Relaxed structures: Pm-3m SrMg(111) on R-3m RbSmO2(0001)

2 cells of SrMg(111) on 6 of RbSmO2(0001), with [10-1] along [1-100]; the film is strained by +4.7% and +4.7% in the plane and −1.2% along its normal. The learned potential PET-MAD placed the film on the substrate, for up to three pairs of terminations. DFT then relaxed up to 6 Å on each side of the interface, with the rest of the substrate held and the rest of the film rigid, and the same atoms of each slab alone.

The interface (10 Mg, 36 O, 18 Rb, 18 Sm and 10 Sr atoms), relaxed in r2SCAN+rVV10:
92
Lattice="-5.358 -3.0935 0 5.358 -9.2804 0 0 0 46.08" pbc="T T F"
Rb 1.656 -9.359 6.684
Rb -0.13 -6.265 6.684
Rb -1.916 -3.172 6.684
O 1.711 -7.261 8.494
O -0.075 -4.167 8.494
O -1.861 -1.074 8.494
O 0.042 -10.286 8.616
O -1.744 -7.192 8.616
O -3.53 -4.099 8.616
Sm 3.583 -8.242 9.568
Sm 1.797 -5.149 9.568
Sm 0.011 -2.055 9.568
Sm 1.767 -11.352 9.703
Sm -0.019 -8.259 9.703
Sm -1.805 -5.165 9.703
O 3.53 -6.21 10.74
O 1.744 -3.116 10.74
O -0.042 -0.023 10.74
O 1.807 -9.267 10.793
O 0.021 -6.173 10.793
O -1.765 -3.08 10.793
Rb 0 -10.312 12.825
Rb -1.786 -7.218 12.825
Rb 1.786 -7.218 12.825
Rb -3.572 -4.125 12.825
Rb 0 -4.125 12.825
Rb -1.786 -1.031 12.825
O 0 -8.249 14.898
O 3.572 -8.249 14.898
O -1.786 -5.156 14.898
O 1.786 -5.156 14.898
O -3.572 -2.062 14.898
O 0 -2.062 14.898
Sm 1.786 -9.28 16.077
Sm 0 -6.187 16.077
Sm 3.572 -6.187 16.077
Sm -1.786 -3.094 16.077
Sm 1.786 -3.093 16.077
Sm 0 0 16.077
O 0 -10.312 17.256
O -1.786 -7.218 17.256
O 1.786 -7.218 17.256
O -3.572 -4.125 17.256
O 0 -4.125 17.256
O -1.786 -1.031 17.256
Rb 0 -8.249 19.329
Rb 3.572 -8.249 19.329
Rb -1.786 -5.156 19.329
Rb 1.786 -5.156 19.329
Rb -3.572 -2.062 19.329
Rb 0 -2.062 19.329
O -1.737 -9.254 21.424
O 1.749 -9.306 21.354
O -3.527 -6.155 21.43
O -0.04 -6.207 21.35
O -5.312 -3.068 21.436
O -1.826 -3.114 21.359
Sm 1.793 -7.216 22.477
Sm 0.004 -4.117 22.487
Sm -1.781 -1.03 22.495
Sm -0.017 -10.321 22.669
Sm -1.802 -7.227 22.661
Sm -3.587 -4.133 22.679
O 3.505 -8.282 23.65
O 1.726 -5.191 23.639
O -0.061 -2.1 23.657
O 1.871 -11.289 23.797
O 0.088 -8.198 23.778
O -1.7 -5.106 23.788
Rb 0.14 -6.111 25.533
Rb 1.91 -9.197 25.562
Rb -1.642 -3.012 25.6
Mg 0.596 -11.998 29.102
Mg 0.07 -6.162 29.293
Sr -3.452 -6.072 29.887
Sr 2.335 -8.944 30.055
Mg -1.616 -3.014 30.795
Mg -1.273 -8.896 30.85
Sr 0.368 -12.15 32.397
Sr 0.46 -5.924 32.467
Mg -3.091 -5.912 33.496
Mg 2.157 -9.075 33.587
Sr -1.363 -9.039 34.689
Sr -1.363 -2.852 34.689
Mg 0.428 -5.944 35.903
Mg -4.93 -2.851 35.903
Sr 2.22 -9.034 37.105
Sr -3.138 -5.941 37.105
Mg -1.347 -9.032 38.188
Mg -1.347 -2.845 38.188
Sr 0.435 -5.941 39.373
Sr -4.923 -2.847 39.373

The strained slab of Pm-3m SrMg(111) alone (10 Mg and 10 Sr atoms), relaxed in r2SCAN+rVV10:
20
Lattice="-5.358 -3.0935 0 5.358 -9.2804 0 0 0 24" pbc="T T F"
Mg 0.178 -6.123 6.932
Mg -4.671 -2.729 6.939
Sr 2.394 -8.928 7.718
Sr -3.343 -6.052 7.724
Mg -1.193 -8.93 8.614
Mg -1.548 -2.938 8.621
Sr 0.458 -5.931 10.167
Sr -4.97 -2.874 10.17
Mg 2.168 -9.075 11.281
Mg -3.099 -5.925 11.285
Sr -1.357 -9.042 12.431
Sr -1.357 -2.856 12.431
Mg 0.434 -5.948 13.645
Mg -4.924 -2.855 13.645
Sr 2.225 -9.038 14.847
Sr -3.132 -5.945 14.847
Mg -1.341 -9.036 15.93
Mg -1.341 -2.849 15.93
Sr 0.441 -5.945 17.115
Sr -4.917 -2.851 17.115

The interface (10 Mg, 36 O, 18 Rb, 18 Sm and 10 Sr atoms), relaxed in r2SCAN+rVV10:
92
Lattice="-5.358 -3.0935 0 5.358 -9.2804 0 0 0 46.08" pbc="T T F"
Rb 1.656 -9.359 6.957
Rb -0.13 -6.265 6.957
Rb -1.916 -3.172 6.957
O 1.711 -7.261 8.767
O -0.075 -4.167 8.767
O -1.861 -1.074 8.767
O 0.042 -10.286 8.888
O -1.744 -7.192 8.888
O -3.53 -4.099 8.888
Sm 3.583 -8.242 9.84
Sm 1.797 -5.149 9.84
Sm 0.011 -2.055 9.84
Sm 1.767 -11.352 9.976
Sm -0.019 -8.259 9.976
Sm -1.805 -5.165 9.976
O 3.53 -6.21 11.012
O 1.744 -3.116 11.012
O -0.042 -0.023 11.012
O 1.807 -9.267 11.065
O 0.021 -6.173 11.065
O -1.765 -3.08 11.065
Rb 0 -10.312 13.098
Rb -1.786 -7.218 13.098
Rb 1.786 -7.218 13.098
Rb -3.572 -4.125 13.098
Rb 0 -4.125 13.098
Rb -1.786 -1.031 13.098
O 0 -8.249 15.171
O 3.572 -8.249 15.171
O -1.786 -5.156 15.171
O 1.786 -5.156 15.171
O -3.572 -2.062 15.171
O 0 -2.062 15.171
Sm 1.786 -9.28 16.35
Sm 0 -6.187 16.35
Sm 3.572 -6.187 16.35
Sm -1.786 -3.094 16.35
Sm 1.786 -3.093 16.35
Sm 0 0 16.35
O 0 -10.312 17.528
O -1.786 -7.218 17.528
O 1.786 -7.218 17.528
O -3.572 -4.125 17.528
O 0 -4.125 17.528
O -1.786 -1.031 17.528
Rb 0 -8.249 19.601
Rb 3.572 -8.249 19.601
Rb -1.786 -5.156 19.601
Rb 1.786 -5.156 19.601
Rb -3.572 -2.062 19.601
Rb 0 -2.062 19.601
O 1.744 -9.303 21.645
O -0.042 -6.211 21.642
O -1.825 -3.118 21.644
O -1.758 -9.253 21.707
O -3.533 -6.176 21.706
O -5.309 -3.065 21.71
Sm 1.783 -7.212 22.773
Sm 0.004 -4.13 22.771
Sm -1.778 -1.027 22.752
Sm -1.828 -7.243 22.901
Sm -0.01 -10.322 22.953
Sm -3.584 -4.128 22.954
O 3.522 -8.28 23.917
O -0.05 -2.09 23.918
O 1.702 -5.205 23.989
O 0.065 -8.213 24.053
O -1.721 -5.114 24.052
O -3.474 -2.008 24.109
Rb 2.005 -9.106 25.82
Rb -0.146 -6.266 25.789
Rb -1.512 -2.987 25.823
Sr 1.754 -5.274 28.814
Sr -4.148 -2.478 28.792
Mg -1.961 -5.356 30.048
Mg 3.149 -8.605 30.063
Sr -0.295 -8.545 31.184
Sr -0.287 -2.353 31.179
Mg 1.47 -5.472 32.288
Mg -3.838 -2.346 32.276
Sr 3.296 -8.553 33.617
Sr -2.086 -5.47 33.608
Mg -0.288 -8.56 34.722
Mg -0.288 -2.373 34.722
Sr 1.499 -5.466 35.85
Sr -3.86 -2.373 35.85
Mg 3.295 -8.56 37.32
Mg -2.063 -5.467 37.32
Sr -0.278 -8.557 38.273
Sr -0.278 -2.37 38.273
Mg 1.507 -5.462 39.137
Mg -3.851 -2.368 39.137

The strained slab of Pm-3m SrMg(111) alone (10 Mg and 10 Sr atoms), relaxed in r2SCAN+rVV10:
20
Lattice="-5.358 -3.0935 0 5.358 -9.2804 0 0 0 24" pbc="T T F"
Sr 1.469 -5.44 6.804
Sr -3.889 -2.347 6.804
Mg 3.259 -8.539 8.083
Mg -2.099 -5.446 8.083
Sr -0.309 -8.543 9.176
Sr -0.309 -2.356 9.176
Mg 1.478 -5.45 10.285
Mg -3.879 -2.357 10.285
Sr 3.268 -8.547 11.62
Sr -2.09 -5.453 11.62
Mg -0.305 -8.542 12.721
Mg -0.305 -2.355 12.721
Sr 1.482 -5.448 13.848
Sr -3.876 -2.355 13.848
Mg 3.279 -8.542 15.319
Mg -2.079 -5.449 15.319
Sr -0.295 -8.539 16.271
Sr -0.295 -2.352 16.271
Mg 1.491 -5.444 17.136
Mg -3.867 -2.35 17.136
